Relaxed surfaces of WTe3Pb (P-1)

Miller indices refer to the conventional cell with roughly a = 6.3 Å, b = 6.7 Å, c = 13.3 Å, alpha = 97.5°, beta = 85.0°, gamma = 90.0°. A slab's termination, or an adsorbate's site, needn't be the most stable one. Unless it was free, the lattice is the bulk crystal's, which may come from another functional.

A (001) slab (4 Pb, 12 Te and 4 W atoms), relaxed in LDA with the first 8 atoms held:
20
Lattice="6.3308 0 0 0.0001 6.6187 0 0 0 24.9593" pbc="T T F"
Te 2.165 2.489 10.342
Te 5.326 5.798 10.346
Pb 5.285 2.493 10.483
Pb 2.207 5.8 10.479
Te 0.664 0.837 13.434
Te 0.67 4.152 13.437
Te 3.92 2.495 14.041
Te 3.901 5.803 14.032
Pb 2.152 2.485 7.407
Pb 5.338 5.797 7.412
Te 5.326 2.488 7.506
Te 2.164 5.798 7.501
W 0.023 2.494 15.431
W 0.016 5.804 15.428
W 2.301 0.84 15.591
W 2.301 4.149 15.593
Te 4.745 0.839 16.988
Te 4.746 4.15 16.989
Te 1.654 2.494 17.584
Te 1.647 5.805 17.582

A (1-21) slab (16 Pb, 48 Te and 16 W atoms), relaxed in LDA with the first 32 atoms held:
80
Lattice="14.2873 0 0 -5.3415 13.2037 0 0 0 25.7337" pbc="T T F"
Pb 4.303 4.793 10.545
Te 11.485 4.929 10.572
Te 4.34 7.757 10.772
Pb -2.839 7.895 10.759
W 0.899 12.987 11.207
W 8.036 12.984 11.203
W -1.888 12.798 11.605
W 5.25 12.795 11.601
Pb 0.041 4.682 12.05
Te 7.15 4.821 12.036
Te 0.005 7.649 12.236
Pb 7.187 7.785 12.264
Te 1.25 1.088 12.429
Te 8.411 1.097 12.437
Te 4.903 1.691 12.511
Te 12.039 1.688 12.513
Te -2.09 10.678 13.223
Te 5.062 10.681 13.221
Te 1.563 11.281 13.304
Te 8.69 11.272 13.297
Pb 9.913 4.585 13.47
Te 2.808 4.72 13.498
Te 9.95 7.548 13.698
Pb 2.772 7.687 13.684
W -0.641 12.775 14.128
W 6.509 12.778 14.133
W -3.427 12.586 14.526
W 3.723 12.589 14.531
Pb 5.652 4.474 14.975
Te -1.527 4.612 14.961
Te 5.616 7.441 15.161
Pb -1.49 7.576 15.189
Te 1.266 11.966 6.725
Te 8.439 11.936 6.759
Te 4.842 12.115 7.119
Te -2.304 12.215 7.09
Te 5.692 5.06 7.815
Pb -1.301 5.197 7.999
Te -1.463 8.102 8.017
Pb 5.833 7.952 8.177
W -4.388 13.024 8.623
W 2.746 12.969 8.625
W -0.155 12.971 8.662
W 6.994 12.952 8.672
Te 1.437 5.038 9.212
Te 10.221 1.355 9.338
Pb 8.374 4.918 9.282
Te 3.105 1.394 9.363
Te 8.577 7.904 9.422
Te 6.68 1.833 9.489
Te -0.497 1.853 9.49
Pb 1.234 7.992 9.495
Te -0.55 10.915 10.179
Te 6.591 10.898 10.196
Te -4.044 11.286 10.433
Te 3.079 11.251 10.453
Te -0.265 1.118 15.281
Te 6.857 1.083 15.301
Te 10.51 1.472 15.537
Te 3.363 1.454 15.555
Pb 1.579 4.377 16.239
Te -3.867 10.537 16.244
Te 3.31 10.516 16.244
Te 8.524 4.465 16.312
Te -0.291 10.975 16.37
Te 6.88 11.015 16.396
Te 1.376 7.331 16.521
Pb 8.727 7.451 16.451
W 1.859 12.549 17.111
W -2.373 12.602 17.072
W 4.765 12.621 17.062
W 9.013 12.604 17.108
Pb 11.268 4.417 17.556
Te 4.276 4.267 17.717
Pb 4.114 7.172 17.735
Te -2.879 7.309 17.918
Te 5.117 0.154 18.643
Te 12.259 0.254 18.614
Te 1.547 0.403 19.008
Te 8.662 0.433 18.974

A (10-1) slab (12 Pb, 36 Te and 12 W atoms), relaxed in LDA:
60
Lattice="6.6187 0 0 -1.6421 15.1525 0 0 0 30.5252" pbc="T T F"
Te 4.146 13.987 6.814
Te 0.842 14.823 6.76
Te 2.53 7.951 7.623
Pb 5.652 8.041 7.783
W -0.805 14.539 8.874
W 2.482 14.537 8.882
Te 5.83 5.417 9.089
Te 0.832 2.034 9.195
Te 4.13 2.037 9.195
Pb 2.372 5.517 9.276
Pb 2.426 9.586 10.205
Te 0.831 13.028 10.294
Te -0.794 9.548 10.386
Te 4.155 13.06 10.359
W 5.789 0.626 10.747
W 2.482 0.617 10.759
Pb 5.738 6.888 11.791
Te 2.515 7.089 11.839
Te 2.481 3.046 12.142
Te 5.791 3.066 12.161
Te 0.828 0.067 12.898
Te 4.135 0.083 12.909
Te 2.495 11.113 13.155
Pb -0.878 11.307 13.187
W 0.828 2.493 14.319
W 4.135 2.5 14.324
Te 0.825 5.175 14.649
Te -0.815 8.677 14.578
Te 4.14 5.181 14.654
Pb 2.434 8.627 14.78
Pb 2.543 12.787 15.745
Te 2.479 1.08 15.871
Te 5.794 1.086 15.876
Te -0.827 12.736 15.947
W 2.484 3.762 16.201
W 5.791 3.768 16.206
Pb -0.764 10.107 17.338
Te 2.482 10.301 17.371
Te 2.484 6.178 17.616
Te 5.791 6.194 17.627
Te 0.828 3.195 18.364
Te 4.138 3.215 18.383
Te 2.462 14.324 18.686
Pb -0.761 14.526 18.734
W 0.829 5.635 19.779
W 4.137 5.645 19.766
Te -0.848 11.866 20.139
Te 0.822 8.354 20.166
Te 4.146 8.386 20.231
Pb 2.551 11.828 20.32
Pb 4.247 0.744 21.25
Te 2.489 4.225 21.331
Te 5.787 4.227 21.33
Te 0.789 0.844 21.436
W 2.495 6.876 21.643
W 5.782 6.875 21.651
Pb -0.675 13.373 22.742
Te 2.447 13.462 22.902
Te 0.83 7.427 23.711
Te 4.135 6.591 23.765

A (102) slab (12 Pb, 36 Te and 12 W atoms), relaxed in LDA with the first 20 atoms held:
60
Lattice="6.6187 0 0 -1.6424 17.4842 0 0 0 28.77" pbc="T T F"
Pb 4.153 13.634 12.139
Te 0.845 13.71 12.261
Te 0.837 3.755 12.644
Te 4.152 3.753 12.65
Te 0.839 7.914 13.275
Te 4.15 7.909 13.295
W 2.494 5.681 13.478
W 5.804 5.683 13.47
Te 4.155 15.847 14.124
Pb 0.851 15.978 14.183
Pb 0.841 11.492 14.587
Te 4.155 11.623 14.646
W 0.84 4.305 15.292
W 4.149 4.302 15.3
Te 2.496 2.071 15.495
Te 5.803 2.076 15.475
Te 2.497 6.23 16.126
Te 5.801 6.232 16.12
Te 0.847 13.76 16.509
Pb 4.158 13.835 16.631
Te 2.452 0.364 7.391
Pb 5.948 0.32 7.553
Te 0.839 8.12 7.829
Te 4.148 8.099 7.841
Te 4.151 11.824 7.841
Te 0.841 12.059 8.522
W -0.802 9.934 8.838
W 2.479 9.936 8.837
Te 5.763 2.622 9.338
Pb 2.622 2.464 9.421
Pb 0.88 15.696 9.632
Te 4.134 15.691 9.72
W 0.84 8.484 10.567
W 4.15 8.486 10.559
Te 2.492 6.261 10.713
Te 5.807 6.266 10.708
Te -0.818 10.396 11.454
Te 2.499 10.395 11.454
Te 2.465 0.42 11.672
Pb 5.831 0.517 11.662
Pb 4.123 9.468 17.108
Te 0.869 9.565 17.098
Te -0.807 17.075 17.316
Te 2.511 17.073 17.316
Te 0.842 3.724 18.057
Te 4.146 3.719 18.062
W 2.495 1.501 18.203
W 5.803 1.499 18.211
Pb 0.812 11.773 19.138
Te 4.177 11.778 19.05
Pb 0.712 7.521 19.349
Te 4.19 7.364 19.432
W 0.856 0.049 19.933
W 4.137 0.051 19.932
Te 0.851 15.41 20.248
Te 2.496 1.865 20.941
Te 5.805 1.886 20.929
Te 4.16 15.646 20.929
Pb 4.006 9.665 21.217
Te 0.882 9.621 21.379

A (100) slab (8 Pb, 24 Te and 8 W atoms), relaxed in LDA with the first 16 atoms held:
40
Lattice="6.6187 0 0 -1.6422 13.2214 0 0 0 26.7987" pbc="T T F"
W 2.482 0.734 11.371
W 5.791 0.738 11.378
Te 2.489 8.717 11.699
Pb -0.818 8.857 11.729
Pb 2.484 5.76 12.004
Te 5.798 5.893 11.95
Te -0.815 12.544 13.105
Te 2.496 12.555 13.122
Te 2.481 2.335 13.676
Te 5.792 2.347 13.694
Te -0.821 8.998 14.848
Pb 2.493 9.131 14.795
Pb 5.795 6.034 15.069
Te 2.488 6.174 15.099
W 0.828 0.931 15.421
W 4.137 0.935 15.428
Te 2.484 0.928 7.08
Te 5.79 1.751 7.444
Te -0.798 8.462 8.563
Pb 2.299 8.396 8.69
Te 2.511 5.482 8.823
Pb 5.643 5.56 8.924
W 0.812 0.455 9.156
W 4.149 0.455 9.162
Te 0.833 11.689 9.825
Te 4.152 11.692 9.767
Te 0.824 2.693 10.599
Te 4.139 2.69 10.607
Te 0.838 12.2 16.191
Te 4.153 12.197 16.2
Te 0.825 3.198 17.032
Te 4.144 3.202 16.973
W 2.47 1.214 17.636
W 5.807 1.214 17.643
Pb -0.666 9.33 17.874
Te 2.466 9.408 17.976
Pb 2.678 6.494 18.109
Te 5.775 6.429 18.236
Te -0.813 13.139 19.355
Te 4.135 0.741 19.719

A (120) slab (16 Pb, 48 Te and 16 W atoms), relaxed in LDA with the first 32 atoms held:
80
Lattice="14.2871 0 0 -1.7905 13.2022 0 0 0 25.7339" pbc="T T F"
Pb 12.287 4.493 10.543
Te 5.107 4.628 10.573
Te 12.253 7.457 10.77
Pb 5.148 7.595 10.764
W 1.419 12.684 11.203
W 8.556 12.687 11.206
W 4.199 12.498 11.605
W 11.349 12.495 11.602
Pb 2.259 4.385 12.044
Te 9.442 4.523 12.038
Te 2.301 7.351 12.235
Pb 9.408 7.487 12.266
Te 1.049 0.792 12.425
Te 8.177 0.801 12.436
Te 4.543 1.394 12.512
Te 11.689 1.392 12.504
Te 4.396 10.384 13.23
Te 11.542 10.382 13.222
Te 0.749 10.984 13.309
Te 7.908 10.975 13.298
Pb 6.677 4.289 13.468
Te -0.503 4.425 13.499
Te 6.642 7.253 13.696
Pb -0.462 7.391 13.69
W 2.945 12.483 14.132
W 10.095 12.48 14.129
W -1.412 12.295 14.531
W 5.738 12.292 14.528
Pb 10.936 4.181 14.97
Te 3.832 4.319 14.964
Te 10.977 7.148 15.161
Pb 3.797 7.283 15.191
Te 1.028 11.653 6.748
Te 8.179 11.653 6.733
Te 11.763 11.825 7.125
Te 4.614 11.889 7.095
Te 10.898 4.763 7.815
Pb 3.602 4.898 8
Te 3.771 7.802 8.02
Pb 10.756 7.654 8.176
W -0.442 12.702 8.63
W 6.706 12.687 8.62
W 2.464 12.669 8.665
W 9.605 12.652 8.67
Te 0.863 4.749 9.211
Te 6.366 1.069 9.348
Te 13.482 1.078 9.348
Pb 8.217 4.617 9.285
Te 8.016 7.599 9.423
Te 9.922 1.537 9.484
Te 2.78 1.552 9.492
Pb 1.07 7.703 9.496
Te 2.863 10.61 10.177
Te 10.007 10.6 10.201
Te -0.769 10.965 10.446
Te 6.354 10.97 10.446
Te 2.566 0.811 15.288
Te 9.731 0.807 15.288
Te 6.078 1.176 15.532
Te 13.222 1.166 15.557
Pb 0.728 4.074 16.237
Te -0.983 10.224 16.242
Te 8.068 4.177 16.311
Te 6.163 10.239 16.25
Pb 7.867 7.159 16.449
Te 2.603 10.698 16.386
Te 9.719 10.707 16.386
Te 0.934 7.027 16.523
W 0.449 12.276 17.104
W 4.689 12.327 17.064
W 7.588 12.291 17.114
W 11.83 12.309 17.069
Pb 5.328 4.122 17.558
Te 12.314 3.974 17.714
Pb 12.483 6.878 17.734
Te 5.186 7.013 17.919
Te 9.68 13.089 18.639
Te 2.531 13.153 18.609
Te 0.769 0.123 18.986
Te 7.905 0.123 19.001

A (101) slab (8 Pb, 24 Te and 8 W atoms), relaxed in LDA with the first 20 atoms held:
40
Lattice="6.6187 0 0 -1.6423 14.1483 0 0 0 24.6926" pbc="T T F"
Pb 5.795 2.753 10.265
Te 2.488 2.865 10.355
W 0.84 11.493 10.486
W 4.149 11.494 10.494
Te -0.818 13.587 10.615
Te 2.497 13.588 10.622
Te 5.798 5.505 11.389
Pb 2.493 5.648 11.4
Te -0.816 9.457 11.409
Te 2.495 9.459 11.429
Pb 2.484 1.561 13.293
Te 5.798 1.704 13.304
Te 0.839 11.899 13.263
Te 4.15 11.901 13.284
Te 0.837 7.77 14.071
Te 4.152 7.771 14.077
W -0.814 9.864 14.199
W 2.494 9.864 14.207
Te 2.489 4.344 14.338
Pb 5.8 4.456 14.427
Te 0.842 13.604 6.74
Te 5.787 3.911 7.411
Te 4.143 14.127 7.372
Pb 2.62 3.902 7.533
Te 0.833 10.138 8.092
Te 4.157 10.148 8.075
W -0.831 12.215 8.357
W 2.511 12.203 8.361
Te 2.48 6.699 8.463
Pb -0.698 6.613 8.592
Pb 5.674 0.597 16.101
Te 2.497 0.51 16.229
W 4.166 9.143 16.335
W 0.824 9.155 16.332
Te -0.822 11.21 16.617
Te 2.501 11.22 16.601
Pb 2.357 3.308 17.159
Te 5.808 3.299 17.282
Te -0.809 7.231 17.321
Te 2.493 7.754 17.952

A (12-2) slab (20 Pb, 60 Te and 20 W atoms), relaxed in LDA with the first 34 atoms held:
100
Lattice="14.2871 0 0 1.2756 14.0693 0 0 0 28.2202" pbc="T T F"
Te 1.477 3.316 11.538
Te 8.623 3.311 11.532
Pb 15.018 9.786 11.526
Te 5.111 2.745 11.716
Te 12.27 2.732 11.71
Pb 7.87 6.873 12.614
Te 0.766 6.996 12.551
Te 12.253 10.168 12.923
Pb 5.148 10.291 12.861
Te 6.632 0.35 13.759
Te 13.76 0.362 13.765
W 1.669 2.068 13.891
W 8.82 2.064 13.889
Pb 12.287 7.378 13.949
Te 5.107 7.514 13.921
Te 11.542 13.848 13.936
Te 4.396 13.853 13.943
W 4.463 2.058 14.33
W 11.6 2.062 14.331
Te 3.012 4.342 14.277
Te 10.153 4.348 14.284
Te 2.301 10.682 14.3
Pb 9.408 10.817 14.271
Te 6.659 3.764 14.455
Te 13.787 3.776 14.461
Te 9.442 8.028 15.297
Pb 2.259 7.904 15.359
Pb 13.825 11.323 15.606
Te 6.642 11.2 15.669
Te 1.022 1.382 16.504
Te 8.15 1.394 16.51
Te 4.656 0.81 16.682
Te 11.797 0.816 16.688
Pb 6.677 8.41 16.694
Te 9.426 8.359 7.532
Te 15.304 12.148 7.639
Te 8.145 12.121 7.656
Pb 2.189 8.34 7.812
Te 4.592 12.555 7.806
Te 11.729 12.458 7.914
Te 2.276 5.516 8.55
Te 6.849 2.111 8.739
Te 13.973 2.116 8.75
Te 3.271 1.63 8.777
Te 10.405 1.601 8.766
Pb 9.3 5.716 8.772
W 13.835 13.94 8.844
W 6.689 13.953 8.826
Te 13.708 8.774 8.851
Pb 6.785 8.973 8.928
W 2.444 13.949 8.877
W 9.576 13.926 8.903
Te 6.524 6.113 9.839
Pb 13.838 5.997 9.94
Pb 10.854 9.429 9.991
Te 3.695 9.25 10.252
Te 2.835 12.77 11.138
W 0.135 1.034 11.193
W 7.272 1.037 11.191
Pb 3.662 6.377 11.152
Te 10.817 6.627 11.198
Te 9.976 12.777 11.18
Te 6.336 13.214 11.212
Te 13.504 13.187 11.228
W 10.089 1.017 11.55
W 2.929 1.023 11.552
Te 7.992 9.722 11.603
Te 13.703 8.474 16.617
W 3.204 3.104 16.668
W 10.33 3.109 16.67
W 5.997 3.093 17.027
W 13.148 3.089 17.029
Te 1.072 4.982 17.008
Te 8.191 5.009 16.992
Te 11.719 5.419 17.04
Te 10.878 11.568 17.022
Te 4.573 5.425 17.082
Pb 3.746 11.819 17.068
Te 3.712 8.945 17.968
Pb 10.841 8.766 18.229
Pb 7.857 12.199 18.28
Te 15.171 12.083 18.381
W 4.964 4.246 19.343
W 12.119 4.27 19.317
Pb 14.91 9.223 19.292
Te 2.861 2.496 19.443
W 0.719 4.242 19.394
W 7.86 4.255 19.376
Te 7.987 9.422 19.369
Pb 12.395 12.48 19.449
Te 6.447 2.01 19.47
Te 13.57 2.015 19.481
Te 10.014 2.525 19.454
Te 5.132 12.679 19.67
Te 9.966 5.738 20.306
Te 2.816 5.641 20.415
Pb 5.219 9.855 20.408
Te 6.391 6.048 20.581
Te 13.55 6.074 20.564
Te 12.269 9.836 20.688
